Relaxed structures from a DFT study of Au on Si's site next to interstitial H in Si (Fd-3m)

They can include metastable forms, forms that only their symmetry keeps from distorting, and reference structures, such as a clean host or a free molecule. Many lattices were held, and may come from another functional. Learned potentials proposed many of the starting structures, and made any amorphous part.

A supercell with the defect (1 Au, 1 H and 215 Si atoms, net moment 2 μB), relaxed in r2SCAN:
217
Lattice="16.3327 0 0 0 0 16.3327 0 -16.3327 0" pbc="T T T"
Si 0.68 -15.653 0.676
Si 6.13 -15.652 0.684
Si 11.574 -15.656 0.675
Si 3.404 -12.929 0.682
Si 8.849 -12.934 0.683
Si 14.292 -12.936 0.677
Si 0.68 -10.203 0.684
Si 6.124 -10.209 0.683
Si 11.568 -10.216 0.687
Si 3.399 -7.483 0.683
Si 8.844 -7.488 0.685
Si 14.289 -7.487 0.684
Si 0.677 -4.759 0.675
Si 6.116 -4.765 0.687
Si 11.569 -4.764 0.679
Si 3.396 -2.041 0.677
Si 8.846 -2.044 0.684
Si 14.292 -2.041 0.676
Si 4.766 -14.29 2.04
Si 10.214 -14.295 2.039
Si 15.653 -14.294 2.041
Si 2.043 -11.566 2.04
Si 7.488 -11.57 2.041
Si 12.932 -11.577 2.044
Si 4.762 -8.845 2.041
Si 10.208 -8.849 2.044
Si 15.65 -8.843 2.043
Si 2.037 -6.119 2.039
Si 7.483 -6.125 2.044
Si 12.929 -6.122 2.043
Si 4.756 -3.401 2.043
Si 10.21 -3.403 2.043
Si 15.651 -3.4 2.04
Si 2.039 -0.679 2.041
Si 7.49 -0.683 2.042
Si 12.933 -0.682 2.041
Si 3.403 -15.651 3.399
Si 8.852 -15.654 3.402
Si 14.293 -15.655 3.404
Si 0.681 -12.929 3.399
Si 6.126 -12.93 3.403
Si 11.572 -12.938 3.407
Si 3.402 -10.206 3.403
Si 8.847 -10.211 3.405
Si 14.291 -10.206 3.398
Si 0.679 -7.481 3.402
Si 6.122 -7.486 3.405
Si 11.568 -7.486 3.403
Si 3.394 -4.761 3.407
Si 8.847 -4.764 3.403
Si 14.289 -4.76 3.405
Si 0.677 -2.04 3.404
Si 6.127 -2.042 3.397
Si 11.572 -2.044 3.405
Si 2.043 -14.289 4.76
Si 7.491 -14.292 4.761
Si 12.934 -14.298 4.771
Si 4.765 -11.567 4.761
Si 10.211 -11.573 4.763
Si 15.654 -11.561 4.753
Si 2.041 -8.842 4.761
Si 7.485 -8.847 4.764
Si 12.93 -8.847 4.762
Si 4.759 -6.122 4.763
Si 10.208 -6.125 4.764
Si 15.648 -6.123 4.765
Si 2.034 -3.398 4.771
Si 7.485 -3.402 4.761
Si 12.933 -3.4 4.772
Si 4.772 -0.678 4.753
Si 10.21 -0.685 4.765
Si 15.652 -0.68 4.769
Si 6.129 -15.652 6.119
Si 11.57 -15.661 6.134
Si 0.684 -15.649 6.123
Si 3.404 -12.929 6.122
Si 8.849 -12.933 6.125
Si 14.295 -12.918 6.112
Si 0.681 -10.204 6.119
Si 6.125 -10.208 6.125
Si 11.569 -10.21 6.122
Si 3.4 -7.483 6.125
Si 8.846 -7.486 6.125
Si 14.288 -7.486 6.126
Si 0.672 -4.763 6.134
Si 6.124 -4.764 6.121
Si 11.568 -4.764 6.128
Si 3.415 -2.038 6.112
Si 8.847 -2.045 6.126
Si 14.294 -2.039 6.14
Si 4.772 -14.287 7.479
Si 10.21 -14.294 7.488
Si 15.663 -14.269 7.474
Si 2.046 -11.561 7.479
Si 7.489 -11.57 7.483
Si 12.933 -11.568 7.483
Si 4.763 -8.844 7.483
Si 10.208 -8.85 7.483
Si 15.652 -8.846 7.483
Si 2.039 -6.123 7.488
Si 7.483 -6.124 7.483
Si 12.928 -6.125 7.49
Si 4.765 -3.4 7.482
Si 10.207 -3.405 7.489
Si 15.655 -3.391 7.512
Si 2.064 -0.67 7.473
Si 7.486 -0.681 7.483
Si 12.942 -0.678 7.512
Si 8.844 -15.654 8.847
Si 3.415 -15.642 8.843
Si 14.292 -15.592 8.817
Si 0.691 -12.918 8.843
Si 6.128 -12.928 8.845
Si 11.562 -12.92 8.843
Si 3.404 -10.204 8.845
Si 8.844 -10.207 8.845
Si 14.291 -10.206 8.845
Si 0.679 -7.488 8.847
Si 6.126 -7.489 8.845
Si 11.564 -7.492 8.849
Si 3.413 -4.771 8.843
Si 8.841 -4.769 8.849
Si 0.741 -2.041 8.816
Si 6.126 -2.041 8.845
Si 14.277 -4.766 8.866
Si 11.567 -2.056 8.866
H 14.47 -1.863 10.016
Si 2.081 -14.252 10.203
Si 7.486 -14.291 10.208
Si 12.933 -14.277 10.202
Si 4.775 -11.558 10.204
Si 10.203 -11.564 10.21
Si 15.655 -11.565 10.204
Si 7.472 -8.86 10.209
Si 2.042 -8.847 10.208
Si 12.928 -8.85 10.209
Si 10.157 -6.176 10.206
Si 4.769 -6.129 10.21
Si 15.647 -6.133 10.208
Si 12.811 -3.522 10.248
Si 2.056 -3.4 10.202
Si 7.483 -3.404 10.208
Si 4.768 -0.677 10.204
Si 10.2 -0.685 10.208
Au 15.664 -0.67 10.311
Si 6.126 -15.652 11.57
Si 0.746 -15.587 11.559
Si 11.564 -15.646 11.551
Si 3.427 -12.906 11.569
Si 8.846 -12.931 11.569
Si 14.298 -12.927 11.569
Si 0.681 -10.207 11.57
Si 6.122 -10.21 11.573
Si 11.568 -10.21 11.572
Si 3.402 -7.487 11.569
Si 8.817 -7.516 11.578
Si 14.287 -7.492 11.573
Si 11.479 -4.854 11.6
Si 0.687 -4.768 11.551
Si 6.123 -4.765 11.572
Si 14.134 -2.198 11.642
Si 3.406 -2.035 11.568
Si 8.841 -2.046 11.573
Si 4.768 -14.287 12.93
Si 10.21 -14.291 12.927
Si 15.675 -14.278 12.923
Si 2.045 -11.565 12.93
Si 7.486 -11.571 12.932
Si 12.933 -11.57 12.93
Si 10.204 -8.854 12.935
Si 4.762 -8.847 12.932
Si 15.652 -8.849 12.933
Si 2.041 -6.123 12.927
Si 7.479 -6.128 12.935
Si 12.92 -6.145 12.941
Si 4.763 -3.399 12.929
Si 10.188 -3.413 12.941
Si 15.663 -3.428 12.927
Si 2.054 -0.658 12.922
Si 7.484 -0.681 12.933
Si 12.905 -0.67 12.927
Si 8.849 -15.654 14.291
Si 14.306 -15.654 14.267
Si 3.414 -15.648 14.299
Si 0.685 -12.918 14.299
Si 6.127 -12.931 14.294
Si 11.573 -12.933 14.289
Si 3.401 -10.205 14.294
Si 8.846 -10.214 14.296
Si 14.29 -10.209 14.295
Si 0.678 -7.484 14.291
Si 6.119 -7.487 14.296
Si 11.563 -7.5 14.305
Si 3.399 -4.76 14.289
Si 8.833 -4.769 14.305
Si 14.287 -4.776 14.294
Si 0.679 -2.027 14.267
Si 6.124 -2.043 14.295
Si 11.557 -2.046 14.294
Si 12.938 -14.3 15.639
Si 2.033 -3.394 15.639
Si 12.931 -3.402 15.648
Si 15.652 -0.681 15.643
Si 2.044 -14.288 15.652
Si 7.49 -14.293 15.653
Si 4.764 -11.569 15.652
Si 10.21 -11.574 15.654
Si 15.652 -11.564 15.658
Si 12.928 -8.855 15.662
Si 2.04 -8.843 15.653
Si 7.485 -8.848 15.654
Si 4.758 -6.122 15.654
Si 10.205 -6.127 15.657
Si 15.649 -6.13 15.656
Si 7.478 -3.404 15.662
Si 4.769 -0.681 15.658
Si 10.203 -0.684 15.656

A supercell with the defect (1 Au, 1 H and 63 Si atoms, net moment 2 μB), relaxed in r2SCAN:
65
Lattice="10.8884 0 0 0 0 10.8885 0 -10.8885 0" pbc="T T T"
Si 0.678 -10.202 0.662
Si 6.188 -10.144 0.675
Si 3.405 -7.484 0.685
Si 8.843 -7.49 0.686
Si 0.605 -4.839 0.715
Si 6.131 -4.766 0.662
Si 8.848 -2.039 0.685
Si 3.256 -2.187 0.766
Si 4.78 -8.836 2.04
Si 10.213 -8.848 2.039
Si 7.484 -6.119 2.039
Si 4.775 -3.424 2.035
Si 2.019 -0.669 2.036
Si 7.496 -0.664 2.039
Si 2.038 -6.138 2.053
Si 10.195 -3.406 2.053
Si 3.414 -10.214 3.386
Si 8.861 -10.206 3.415
Si 0.683 -7.5 3.415
Si 6.127 -7.472 3.415
Si 3.401 -4.764 3.401
Si 8.833 -4.761 3.414
Si 0.68 -2.044 3.401
Si 6.118 -2.031 3.385
Si 2.051 -8.863 4.763
Si 7.49 -8.843 4.763
Si 4.748 -6.112 4.763
Si 10.208 -6.125 4.764
Si 2.049 -3.395 4.761
Si 7.469 -3.393 4.763
Si 4.764 -0.68 4.76
Si 10.22 -0.696 4.763
Si 0.686 -10.22 6.132
Si 6.126 -10.207 6.119
Si 3.403 -7.481 6.114
Si 8.847 -7.486 6.128
Si 0.684 -4.76 6.119
Si 6.113 -4.758 6.132
Si 3.407 -2.037 6.134
Si 8.852 -2.042 6.113
Si 4.771 -8.828 7.466
Si 10.215 -8.849 7.481
Si 2.046 -6.122 7.48
Si 7.483 -6.118 7.481
Si 4.764 -3.387 7.511
Si 10.211 -3.399 7.48
Si 2.057 -0.68 7.511
Si 7.506 -0.673 7.466
Si 8.851 -10.206 8.842
Si 3.414 -10.147 8.815
Si 0.675 -7.48 8.84
Si 6.126 -7.481 8.842
Si 8.853 -4.769 8.839
Si 6.186 -2.03 8.814
Si 3.388 -4.763 8.865
Si 0.681 -2.056 8.865
H 3.574 -1.873 10.04
Si 2.047 -8.834 10.201
Si 7.509 -8.823 10.195
Si 10.18 -6.153 10.211
Si 4.763 -6.128 10.203
Si 7.498 -3.397 10.2
Si 10.205 -0.681 10.203
Si 1.933 -3.51 10.253
Au 4.775 -0.671 10.311

A supercell with the defect (1 Au, 1 H and 63 Si atoms, net moment 2 μB), relaxed in HSE06:
65
Lattice="10.8884 0 0 0 0 10.8885 0 -10.8885 0" pbc="T T T"
Si 0.678 -10.202 0.661
Si 6.193 -10.14 0.677
Si 3.406 -7.484 0.685
Si 8.842 -7.491 0.686
Si 0.6 -4.844 0.718
Si 6.131 -4.766 0.661
Si 8.849 -2.038 0.685
Si 3.237 -2.206 0.772
Si 4.781 -8.835 2.039
Si 10.214 -8.848 2.038
Si 7.485 -6.119 2.038
Si 4.776 -3.426 2.035
Si 2.018 -0.668 2.036
Si 7.498 -0.663 2.039
Si 2.039 -6.138 2.053
Si 10.194 -3.405 2.053
Si 3.414 -10.214 3.384
Si 8.862 -10.206 3.415
Si 0.683 -7.501 3.415
Si 6.127 -7.471 3.415
Si 3.401 -4.765 3.402
Si 8.832 -4.761 3.414
Si 0.679 -2.044 3.402
Si 6.118 -2.03 3.384
Si 2.052 -8.864 4.762
Si 7.491 -8.841 4.761
Si 4.75 -6.112 4.764
Si 10.209 -6.124 4.762
Si 2.05 -3.395 4.761
Si 7.469 -3.392 4.761
Si 4.765 -0.679 4.758
Si 10.221 -0.694 4.764
Si 0.688 -10.22 6.133
Si 6.126 -10.206 6.117
Si 3.403 -7.482 6.112
Si 8.848 -7.485 6.128
Si 0.684 -4.761 6.119
Si 6.112 -4.756 6.133
Si 3.407 -2.037 6.133
Si 8.851 -2.042 6.112
Si 4.774 -8.825 7.464
Si 10.217 -8.848 7.48
Si 2.047 -6.121 7.478
Si 7.484 -6.116 7.48
Si 4.763 -3.386 7.511
Si 10.211 -3.398 7.478
Si 2.059 -0.682 7.511
Si 7.507 -0.671 7.463
Si 8.852 -10.205 8.84
Si 3.412 -10.143 8.813
Si 0.676 -7.48 8.84
Si 6.127 -7.48 8.84
Si 8.853 -4.768 8.839
Si 6.19 -2.032 8.811
Si 3.388 -4.764 8.865
Si 0.68 -2.057 8.865
H 3.573 -1.873 10.057
Si 2.048 -8.832 10.202
Si 7.511 -8.821 10.192
Si 10.178 -6.155 10.209
Si 4.764 -6.127 10.202
Si 1.923 -3.521 10.248
Si 7.5 -3.396 10.201
Si 10.205 -0.68 10.201
Au 4.773 -0.673 10.323

A supercell with the defect (1 Au, 1 H and 63 Si atoms, net moment 2 μB), relaxed in PBEsol:
65
Lattice="10.8884 0 0 0 0 10.8885 0 -10.8885 0" pbc="T T T"
Si 0.68 -10.199 0.661
Si 6.168 -10.164 0.662
Si 3.407 -7.484 0.686
Si 8.838 -7.494 0.69
Si 0.605 -4.839 0.718
Si 6.133 -4.763 0.66
Si 8.848 -2.037 0.686
Si 3.273 -2.168 0.771
Si 4.781 -8.84 2.038
Si 10.214 -8.849 2.04
Si 7.482 -6.118 2.039
Si 4.779 -3.423 2.038
Si 2.019 -0.664 2.039
Si 7.491 -0.662 2.038
Si 2.04 -6.137 2.055
Si 10.196 -3.404 2.054
Si 3.413 -10.212 3.388
Si 8.86 -10.206 3.416
Si 0.684 -7.5 3.416
Si 6.127 -7.472 3.416
Si 3.403 -4.762 3.399
Si 8.832 -4.759 3.415
Si 0.683 -2.042 3.4
Si 6.119 -2.03 3.388
Si 2.05 -8.863 4.768
Si 7.49 -8.843 4.764
Si 4.742 -6.114 4.763
Si 10.208 -6.123 4.765
Si 2.052 -3.392 4.759
Si 7.468 -3.393 4.766
Si 4.764 -0.679 4.762
Si 10.219 -0.702 4.762
Si 0.684 -10.222 6.133
Si 6.126 -10.207 6.121
Si 3.401 -7.48 6.118
Si 8.848 -7.485 6.128
Si 0.688 -4.757 6.117
Si 6.112 -4.761 6.132
Si 3.408 -2.036 6.137
Si 8.854 -2.044 6.117
Si 4.771 -8.827 7.467
Si 10.214 -8.85 7.482
Si 2.047 -6.116 7.483
Si 7.483 -6.119 7.482
Si 4.769 -3.387 7.514
Si 10.217 -3.398 7.483
Si 2.058 -0.676 7.515
Si 7.506 -0.674 7.466
Si 3.426 -10.151 8.821
Si 8.85 -10.206 8.843
Si 0.675 -7.477 8.839
Si 6.127 -7.483 8.844
Si 8.856 -4.77 8.838
Si 6.183 -2.019 8.819
Si 3.39 -4.756 8.87
Si 0.688 -2.055 8.87
H 3.563 -1.893 9.964
Si 2.049 -8.834 10.197
Si 7.502 -8.83 10.199
Si 10.178 -6.155 10.215
Si 4.764 -6.127 10.203
Si 7.499 -3.395 10.196
Si 10.205 -0.68 10.203
Si 1.942 -3.502 10.265
Au 4.75 -0.698 10.302

A supercell with the defect (1 Au, 1 H and 63 Si atoms, net moment 2 μB), relaxed in RPBE:
65
Lattice="10.8884 0 0 0 0 10.8885 0 -10.8885 0" pbc="T T T"
Si 0.679 -10.199 0.659
Si 6.192 -10.14 0.682
Si 3.406 -7.484 0.684
Si 8.841 -7.492 0.689
Si 0.6 -4.844 0.72
Si 6.133 -4.765 0.658
Si 8.848 -2.038 0.684
Si 3.247 -2.196 0.775
Si 4.781 -8.833 2.042
Si 10.214 -8.849 2.039
Si 7.483 -6.118 2.039
Si 4.779 -3.424 2.035
Si 2.019 -0.664 2.035
Si 7.499 -0.663 2.042
Si 2.04 -6.138 2.054
Si 10.195 -3.404 2.054
Si 3.415 -10.213 3.385
Si 8.865 -10.206 3.418
Si 0.684 -7.501 3.415
Si 6.127 -7.468 3.417
Si 3.403 -4.762 3.399
Si 8.832 -4.76 3.415
Si 0.682 -2.041 3.399
Si 6.119 -2.029 3.385
Si 2.051 -8.865 4.764
Si 7.49 -8.842 4.762
Si 4.745 -6.111 4.765
Si 10.208 -6.124 4.763
Si 2.051 -3.393 4.758
Si 7.468 -3.393 4.764
Si 4.764 -0.68 4.76
Si 10.222 -0.699 4.764
Si 0.686 -10.221 6.133
Si 6.126 -10.207 6.118
Si 3.402 -7.481 6.113
Si 8.848 -7.485 6.127
Si 0.686 -4.758 6.116
Si 6.112 -4.758 6.132
Si 3.408 -2.037 6.135
Si 8.852 -2.043 6.113
Si 4.772 -8.826 7.464
Si 10.215 -8.849 7.481
Si 2.046 -6.12 7.479
Si 7.484 -6.118 7.48
Si 4.765 -3.387 7.513
Si 10.213 -3.398 7.479
Si 2.057 -0.679 7.513
Si 7.507 -0.673 7.464
Si 8.851 -10.206 8.841
Si 3.416 -10.145 8.813
Si 0.675 -7.477 8.838
Si 6.126 -7.48 8.841
Si 8.856 -4.77 8.838
Si 6.189 -2.029 8.812
Si 3.387 -4.761 8.866
Si 0.682 -2.057 8.866
H 3.56 -1.89 10.026
Si 2.047 -8.832 10.197
Si 7.509 -8.823 10.193
Si 10.177 -6.156 10.212
Si 4.763 -6.127 10.202
Si 7.501 -3.397 10.196
Si 10.205 -0.682 10.202
Si 1.927 -3.516 10.255
Au 4.768 -0.678 10.321
